Relaxed point defects in Ba2Sr2Zr3O8Se2 (I4/mmm)

Each is one defect in a periodic cell, named by the atoms that it adds and removes. Nearby atoms may have rearranged, and its site needn't be the most stable one. Unless it was free, the lattice is the bulk crystal's, which may come from another functional.

Zr in place of one Se atom (Ba10O40Se9Sr10Zr16, charge +6), loosely relaxed in r2SCAN:
85
Lattice="8.4477 4.2239 0 4.2239 -8.4477 0 2.1119 2.1119 -16.4173" pbc="T T T"
O 8.453 -2.118 -16.401
O 6.328 -0.006 -16.389
O 4.197 2.107 -16.41
Ba 8.421 -4.241 -14.462
Ba 8.416 0.035 -14.456
Ba 12.654 0.051 -14.475
Ba 8.422 4.169 -14.483
Ba 4.214 -0.03 -14.436
O 6.218 -6.328 -14.266
O 6.332 -2.139 -14.329
O 10.661 -2.116 -14.316
O 6.261 2.145 -14.317
O 10.54 2.099 -14.349
Zr 10.341 -2.135 -12.356
Zr 6.464 -6.318 -12.254
O 8.414 -2.214 -12.251
Zr 6.267 -2.076 -12.303
O 6.279 0.006 -12.294
Zr 6.355 2.061 -12.295
Zr 10.542 2.11 -12.337
O 6.077 -4.274 -12.221
O 10.813 -4.149 -12.246
O 4.186 -2.022 -12.236
O 10.76 -0.082 -12.242
O 8.435 1.993 -12.226
O 10.364 4.263 -12.236
O 4.179 2.218 -12.058
Sr 4.19 -3.923 -10.509
Sr 8.438 3.915 -10.519
O 5.643 -6.341 -10.216
Sr 4.235 -0.034 -10.069
Sr 8.392 -4.271 -10.017
Sr 8.422 0.058 -10.022
Se 6.367 -2.106 -9.552
Se 10.707 -2.136 -9.542
Se 6.29 2.123 -9.527
Se 10.557 2.129 -9.52
Zr 13.034 -2.126 -8.553
Se 4.354 -4.332 -7.119
Se 8.575 4.308 -7.104
Se 8.405 -4.262 -6.959
Se 8.499 0.003 -6.964
Se 4.171 0.072 -6.973
Sr 6.36 -2.061 -6.321
Sr 6.338 2.114 -6.313
Sr 10.614 2.092 -6.24
Sr 10.47 -2.125 -6.005
Sr 6.478 -6.34 -5.742
O 4.235 -2.15 -4.374
O 4.242 -6.336 -4.285
O 10.584 -4.198 -4.311
O 10.595 -0.011 -4.302
O 8.464 2.146 -4.334
O 6.345 -4.252 -4.221
Zr 8.47 -4.209 -4.187
O 8.488 -2.103 -4.231
O 2.111 0.01 -4.231
Zr 4.265 -0.04 -4.21
O 6.349 -0.019 -4.243
Zr 8.449 0.026 -4.236
O 4.24 2.097 -4.166
Zr 4.235 -4.222 -4.124
Zr 8.456 4.215 -4.118
O 8.466 0.048 -2.161
Ba 6.363 -6.349 -2.059
O 4.224 -4.198 -2.13
O 8.471 -4.207 -2.133
Ba 2.104 -2.11 -2.125
Ba 6.37 -2.102 -2.147
Ba 10.544 -2.099 -2.106
O 4.208 -0.083 -2.14
Ba 6.31 2.096 -2.149
O 8.43 4.214 -2.123
O 8.422 -6.341 -0.05
Zr 8.451 -4.218 -0.061
Zr 4.201 -0.014 -0.057
Zr 8.438 0.009 -0.082
O 4.234 -6.339 -0.021
Zr 4.228 -4.221 -0.024
O 10.553 -4.219 -0.036
Zr 12.642 -4.233 -0.014
O 8.43 -2.105 -0.048
O 6.318 0.004 -0.012
O 10.557 -0.005 -0.014
O 8.445 2.116 -0.007

Zr in place of one Se atom (Ba10O40Se9Sr10Zr16, charge +3, atomic moments summing to 0.6 μB), loosely relaxed in r2SCAN:
85
Lattice="8.4477 4.2239 0 4.2239 -8.4477 0 2.1119 2.1119 -16.4173" pbc="T T T"
Zr 6.333 -2.097 -16.401
Zr 10.582 -2.1 -16.398
O 12.676 -2.108 -16.359
Zr 14.764 -2.12 -16.401
O 6.337 -0.004 -16.362
Zr 6.339 2.091 -16.403
O 6.369 -6.325 -14.311
Ba 8.457 -4.221 -14.31
O 6.354 -2.17 -14.33
O 10.552 -2.119 -14.33
Ba 4.217 -0.009 -14.317
Ba 8.453 0.001 -14.301
Ba 12.671 0.016 -14.316
O 6.29 2.135 -14.331
O 10.559 2.136 -14.335
Ba 8.439 4.213 -14.323
O 10.559 -4.224 -12.251
O 4.225 -2.111 -12.263
O 6.317 -0.005 -12.262
O 10.58 0.002 -12.252
O 8.442 2.135 -12.263
Zr 6.336 -6.334 -12.238
O 6.331 -4.242 -12.164
Zr 6.339 -2.109 -12.24
O 8.449 -2.139 -12.243
Zr 10.552 -2.106 -12.242
O 12.683 -2.123 -12.186
O 4.21 2.122 -12.159
Zr 6.339 2.103 -12.244
Zr 10.557 2.108 -12.25
O 10.559 4.24 -12.18
Sr 8.463 -4.21 -10.352
Sr 8.435 4.207 -10.36
Sr 4.195 -4.218 -10.301
Sr 4.246 -0.002 -10.295
Sr 8.45 -0.004 -10.106
Se 6.317 -2.133 -9.521
Se 10.563 -2.147 -9.517
Se 6.342 2.144 -9.52
Se 10.573 2.132 -9.526
Zr 6.326 -6.332 -8.122
Se 8.122 -4.493 -7.091
Se 8.77 4.493 -7.091
Se 4.414 -4.472 -7.041
Se 8.451 0.001 -6.976
Se 4.033 0.249 -7.041
Sr 10.532 -2.164 -6.361
Sr 6.263 -2.069 -6.377
Sr 10.635 2.075 -6.378
Sr 6.367 2.166 -6.368
Sr 6.338 -6.337 -5.317
O 10.561 -4.225 -4.547
O 4.224 -2.113 -4.474
O 8.509 -2.124 -4.328
O 6.327 -0.056 -4.293
O 10.57 0.053 -4.293
O 8.39 2.125 -4.326
Zr 8.448 0.001 -4.242
O 4.195 -6.327 -4.091
Zr 4.184 -4.186 -4.147
O 6.364 -4.201 -4.087
Zr 8.491 -4.183 -4.133
O 2.085 -0.022 -4.087
Zr 4.266 -0.039 -4.148
O 4.254 2.101 -4.086
Zr 8.407 4.184 -4.132
O 8.446 0.001 -2.166
O 8.606 -4.153 -2.134
O 4.174 -4.096 -2.13
Ba 2.08 -2.105 -2.08
Ba 6.368 -2.12 -2.076
Ba 10.572 -2.062 -2.073
O 4.275 -0.136 -2.131
Ba 6.324 2.064 -2.072
O 8.294 4.155 -2.132
Ba 6.339 -6.335 -1.932
O 4.231 -6.337 -0.083
O 6.347 -4.231 -0.075
O 2.102 0.004 -0.084
O 4.221 2.109 -0.077
O 8.436 -2.107 -0.017
O 6.333 0.014 -0.016
Zr 8.446 0.003 -0.005
O 10.56 -0.012 -0.021
O 8.458 2.114 -0.024

Zr in place of one Se atom (Ba10O40Se9Sr10Zr16, charge +5, atomic moments summing to 0.3 μB), loosely relaxed in r2SCAN:
85
Lattice="8.4477 4.2239 0 4.2239 -8.4477 0 2.1119 2.1119 -16.4173" pbc="T T T"
O 6.327 -0.008 -16.402
Ba 8.419 -4.244 -14.415
Ba 4.203 -0.028 -14.4
Ba 8.419 0.039 -14.423
Ba 12.66 0.033 -14.442
O 10.536 2.111 -14.36
Ba 8.419 4.189 -14.449
O 6.295 -6.326 -14.294
O 6.383 -2.134 -14.326
O 10.578 -2.116 -14.34
O 6.229 2.12 -14.327
Zr 10.422 -2.125 -12.369
Zr 6.378 -6.328 -12.258
O 4.194 -2.079 -12.282
Zr 6.305 -2.077 -12.282
O 6.28 0 -12.276
O 10.63 -0.035 -12.253
Zr 6.306 2.071 -12.286
O 8.408 2.067 -12.278
Zr 10.532 2.109 -12.332
O 6.179 -4.246 -12.21
O 10.636 -4.205 -12.248
O 10.417 4.248 -12.236
O 8.441 -2.181 -12.138
O 4.143 2.168 -12.039
Sr 4.186 -3.975 -10.574
Sr 8.417 3.973 -10.588
O 5.742 -6.343 -10.125
Sr 8.401 -4.247 -10.14
Sr 4.202 0.005 -10.1
Sr 8.422 0.02 -10.084
Se 6.315 -2.118 -9.537
Se 10.752 -2.13 -9.507
Se 6.316 2.129 -9.525
Se 10.543 2.126 -9.541
Zr 13.083 -2.119 -8.519
Se 4.351 -4.321 -7.089
Se 8.583 4.295 -7.079
Se 8.401 -4.263 -6.974
Se 8.497 0.002 -6.974
Se 4.164 0.073 -6.97
Sr 6.361 -2.058 -6.335
Sr 6.339 2.111 -6.334
Sr 10.619 2.083 -6.256
Sr 10.468 -2.125 -6.022
Sr 6.484 -6.336 -5.724
O 4.237 -2.148 -4.363
O 4.251 -6.337 -4.272
O 10.588 -4.198 -4.319
O 10.596 -0.014 -4.3
O 8.471 2.143 -4.33
O 6.35 -4.252 -4.211
Zr 8.476 -4.206 -4.195
O 8.492 -2.104 -4.235
O 2.116 0.012 -4.219
Zr 4.269 -0.04 -4.203
O 6.354 -0.021 -4.244
Zr 8.453 0.026 -4.234
O 4.246 2.099 -4.166
Zr 4.236 -4.222 -4.123
Zr 8.458 4.213 -4.119
O 8.47 0.043 -2.162
O 4.214 -4.199 -2.129
O 8.489 -4.207 -2.141
Ba 2.109 -2.108 -2.11
Ba 6.368 -2.105 -2.135
Ba 10.549 -2.097 -2.095
O 4.223 -0.082 -2.14
Ba 6.313 2.093 -2.136
O 8.415 4.212 -2.127
Ba 6.36 -6.35 -2.049
Zr 8.446 -4.219 -0.066
O 8.436 -2.107 -0.053
Zr 8.439 0.008 -0.065
O 4.208 2.105 -0.054
O 4.224 -6.338 -0.028
Zr 4.229 -4.221 -0.011
O 6.339 -4.233 -0.031
O 10.551 -4.22 -0.014
Zr 12.649 -4.232 -0.008
O 2.089 0 -0.036
Zr 4.203 -0.016 -0.043
O 6.319 -0.006 -0.017
O 10.559 0.002 -0.01
O 8.44 2.116 -0.019

Zr in place of one Ba atom (Ba9O40Se10Sr10Zr16, charge +2), loosely relaxed in r2SCAN:
85
Lattice="8.4477 4.2239 0 4.2239 -8.4477 0 2.1119 2.1119 -16.4173" pbc="T T T"
Zr 6.368 -2.133 -16.415
O 8.455 -2.07 -16.396
Zr 10.545 -2.141 -16.41
O 12.668 -2.113 -16.405
O 6.339 -0.013 -16.408
Zr 6.315 2.12 -16.41
O 8.46 2.085 -16.407
Zr 10.562 2.108 -16.389
O 6.383 4.213 -16.409
O 10.549 4.213 -16.411
O 6.349 -6.33 -14.329
Ba 8.452 -4.226 -14.332
O 6.334 -2.141 -14.324
O 10.55 -2.114 -14.319
Ba 4.236 -0.012 -14.312
Ba 8.445 -0.002 -14.308
Ba 12.669 -0.014 -14.313
O 6.339 2.108 -14.32
O 10.584 2.09 -14.317
Ba 8.453 4.223 -14.312
Zr 6.343 -6.342 -12.271
Zr 6.34 -2.123 -12.256
Zr 10.561 -2.117 -12.255
Zr 6.34 2.107 -12.256
O 6.343 -4.233 -12.226
O 10.56 -4.23 -12.226
O 4.229 -2.122 -12.214
O 8.45 -2.127 -12.223
O 12.676 -2.123 -12.245
O 6.34 -0.009 -12.236
O 10.566 -0.006 -12.216
O 4.231 2.105 -12.234
O 8.454 2.111 -12.227
Zr 10.564 2.105 -12.247
O 10.568 4.216 -12.238
Sr 4.223 -4.226 -10.234
Sr 8.457 -4.223 -10.233
Sr 4.233 -0.01 -10.224
Sr 8.451 -0.008 -10.208
Sr 8.444 4.217 -10.224
Se 6.34 -6.344 -9.554
Se 6.33 -2.124 -9.513
Se 10.57 -2.117 -9.512
Se 6.332 2.107 -9.514
Se 10.565 2.112 -9.509
Se 8.449 -4.254 -6.852
Se 4.244 -4.213 -6.866
Se 8.453 0.003 -6.921
Se 4.18 0.017 -6.837
Se 8.465 4.27 -6.837
Sr 6.333 -6.314 -6.584
Sr 6.354 -2.083 -6.454
Sr 10.541 -2.089 -6.451
Sr 6.368 2.089 -6.459
Sr 10.532 2.097 -6.447
O 10.562 -4.194 -4.154
Zr 4.108 -4.147 -4.153
O 4.162 -2.095 -4.153
O 8.219 -2.109 -4.19
O 10.56 -0.215 -4.177
Zr 8.434 0.011 -4.155
O 6.32 0.252 -4.2
O 8.686 2.125 -4.208
Zr 8.508 -4.112 -4.147
Zr 4.303 -0.019 -4.115
Zr 8.415 4.136 -4.125
O 6.314 -4.477 -4.01
O 4.486 -6.339 -3.933
O 2.118 0.313 -3.85
O 3.934 2.143 -3.921
Zr 6.308 -6.247 -3.022
O 4.262 -4.222 -2.115
O 8.442 -4.198 -2.109
O 4.335 -0.075 -2.09
O 8.434 0.016 -2.128
O 8.356 4.128 -2.097
Ba 2.106 -2.088 -1.972
Ba 6.346 -2.125 -1.971
Ba 10.582 -2.101 -1.979
Ba 6.314 2.103 -1.964
Zr 4.239 -8.428 0.002
O 4.193 -6.345 -0.022
O 2.12 -4.214 -0.043
O 8.471 -2.116 -0.029
O 2.115 -0.056 -0.012

Zr in place of one Ba atom (Ba9O40Se10Sr10Zr16, charge +1, atomic moments summing to 0.6 μB), loosely relaxed in r2SCAN:
85
Lattice="8.4477 4.2239 0 4.2239 -8.4477 0 2.1119 2.1119 -16.4173" pbc="T T T"
O 6.252 -4.223 -16.355
O 12.67 -2.114 -16.389
O 6.337 -0.004 -16.39
O 4.221 2.02 -16.364
O 8.456 2.08 -16.402
Zr 10.562 2.111 -16.389
O 6.421 4.216 -16.352
O 10.531 4.214 -16.409
O 8.453 -2.022 -16.345
O 6.333 -6.354 -14.326
Ba 8.453 -4.224 -14.344
O 6.315 -2.107 -14.316
O 10.564 -2.098 -14.314
Ba 4.239 -0.012 -14.331
Ba 8.437 0.004 -14.322
Ba 12.664 -0.013 -14.329
O 6.351 2.102 -14.314
O 10.575 2.099 -14.306
Ba 8.453 4.231 -14.326
Zr 6.34 -6.341 -12.282
Zr 6.336 -2.119 -12.26
Zr 10.559 -2.111 -12.259
Zr 6.338 2.111 -12.259
O 6.343 -4.23 -12.242
O 10.554 -4.224 -12.22
O 4.225 -2.129 -12.194
O 8.447 -2.129 -12.226
O 12.673 -2.118 -12.229
O 6.335 -0.004 -12.211
O 10.552 -0.002 -12.2
O 4.229 2.114 -12.24
O 8.451 2.124 -12.208
Zr 10.56 2.11 -12.239
O 10.574 4.218 -12.221
Sr 4.213 -4.216 -10.23
Sr 8.458 -4.217 -10.239
Sr 4.232 -0.022 -10.226
Sr 8.451 -0.002 -10.205
Sr 8.446 4.213 -10.227
Se 6.344 -6.339 -9.57
Se 6.335 -2.13 -9.501
Se 10.571 -2.123 -9.5
Se 6.32 2.112 -9.503
Se 10.563 2.115 -9.486
Se 4.24 -4.223 -6.876
Se 8.448 -4.245 -6.863
Se 4.199 0.007 -6.865
Se 8.458 0 -6.934
Se 8.458 4.255 -6.86
Sr 6.337 -6.325 -6.601
Sr 6.351 -2.091 -6.408
Sr 10.546 -2.096 -6.404
Sr 6.359 2.097 -6.408
Sr 10.543 2.092 -6.399
O 10.561 -4.208 -4.194
O 4.199 -2.104 -4.194
O 8.283 -2.106 -4.215
O 10.558 -0.166 -4.205
Zr 8.445 0.006 -4.158
O 6.336 0.182 -4.219
O 8.627 2.114 -4.224
Zr 4.128 -4.159 -4.146
Zr 8.503 -4.123 -4.143
Zr 4.314 -0.039 -4.133
Zr 8.399 4.136 -4.136
O 4.391 -6.346 -3.956
O 6.323 -4.378 -3.977
O 4.053 2.129 -3.951
O 2.124 0.186 -3.929
Zr 6.331 -6.311 -3.174
O 4.155 -4.136 -2.104
O 8.534 -4.132 -2.101
O 4.345 -0.108 -2.095
O 8.439 0.006 -2.124
O 8.336 4.111 -2.098
Ba 2.105 -2.086 -1.985
Ba 6.35 -2.136 -1.981
Ba 10.586 -2.098 -1.987
Ba 6.309 2.102 -1.985
Zr 4.241 -8.418 -0.009
Zr 8.433 -4.257 -0.005
O 2.111 -4.196 -0.015
Zr 4.259 -4.241 -0.007
O 8.479 -2.109 -0.005
Zr 4.196 0.012 -0.003

Zr in place of one Sr atom (Ba10O40Se10Sr9Zr16, charge +2), loosely relaxed in r2SCAN:
85
Lattice="8.4477 4.2239 0 4.2239 -8.4477 0 2.1119 2.1119 -16.4173" pbc="T T T"
Zr 6.331 -6.338 -16.39
Zr 6.337 -2.107 -16.395
Zr 10.565 -2.115 -16.393
Zr 6.337 2.104 -16.395
Zr 10.561 2.108 -16.402
O 6.336 -6.343 -14.334
Ba 8.442 -4.229 -14.269
O 6.338 -2.1 -14.325
O 10.551 -2.103 -14.324
Ba 4.222 0.005 -14.276
Ba 8.447 -0.005 -14.277
Ba 12.678 -0.009 -14.275
O 6.35 2.101 -14.326
O 10.555 2.098 -14.332
Ba 8.451 4.224 -14.275
O 6.338 -4.22 -12.254
O 10.557 -4.225 -12.26
O 4.224 -2.117 -12.26
O 12.664 -2.114 -12.25
O 4.233 2.11 -12.251
O 10.56 4.214 -12.253
Zr 6.335 -6.34 -12.209
Zr 6.329 -2.11 -12.231
O 8.442 -2.114 -12.234
Zr 10.555 -2.117 -12.23
O 6.337 0.004 -12.23
O 10.557 -0.006 -12.233
Zr 6.343 2.115 -12.233
O 8.454 2.109 -12.235
Zr 10.565 2.105 -12.234
Sr 4.23 -4.256 -10.158
Sr 8.416 -4.231 -10.155
Sr 4.214 0.025 -10.156
Sr 8.454 -0.001 -10.174
Sr 8.482 4.231 -10.158
Se 6.343 -6.338 -9.541
Se 6.307 -2.099 -9.494
Se 10.539 -2.142 -9.491
Se 6.349 2.139 -9.5
Se 10.595 2.096 -9.497
Se 4.396 -4.446 -6.885
Se 8.227 -4.414 -6.878
Se 8.455 -0.001 -6.936
Se 4.056 0.219 -6.881
Se 8.667 4.404 -6.877
Sr 10.521 -2.168 -6.391
Sr 6.279 -2.079 -6.395
Sr 10.622 2.072 -6.4
Sr 6.378 2.166 -6.394
Zr 6.335 -6.338 -5.497
O 4.493 -6.351 -4.274
O 6.324 -4.483 -4.279
O 10.56 -4.225 -4.289
O 4.226 -2.115 -4.279
O 2.125 0.254 -4.279
O 3.956 2.123 -4.274
Zr 4.174 -4.217 -4.177
Zr 8.457 -4.173 -4.175
O 8.27 -2.125 -4.218
O 10.572 -0.184 -4.218
Zr 4.275 -0.012 -4.176
Zr 8.449 -0.002 -4.193
O 6.325 0.182 -4.214
O 8.626 2.12 -4.219
Zr 8.442 4.168 -4.174
O 4.235 -4.215 -2.131
O 8.461 -4.241 -2.131
O 4.212 -0.01 -2.131
O 8.452 -0.004 -2.14
O 8.435 4.234 -2.133
Ba 6.334 -6.34 -1.959
Ba 2.11 -2.117 -2.035
Ba 6.339 -2.11 -2.037
Ba 10.561 -2.113 -2.038
Ba 6.343 2.108 -2.036
O 8.46 -2.115 -0.062
O 6.337 -0.014 -0.06
O 10.56 0.009 -0.054
O 8.437 2.108 -0.056
O 4.214 -6.333 -0.027
O 6.339 -4.215 -0.034
O 10.558 -4.226 -0.024
O 4.226 -2.114 -0.033
O 2.111 -0.013 -0.03
O 4.235 2.106 -0.026
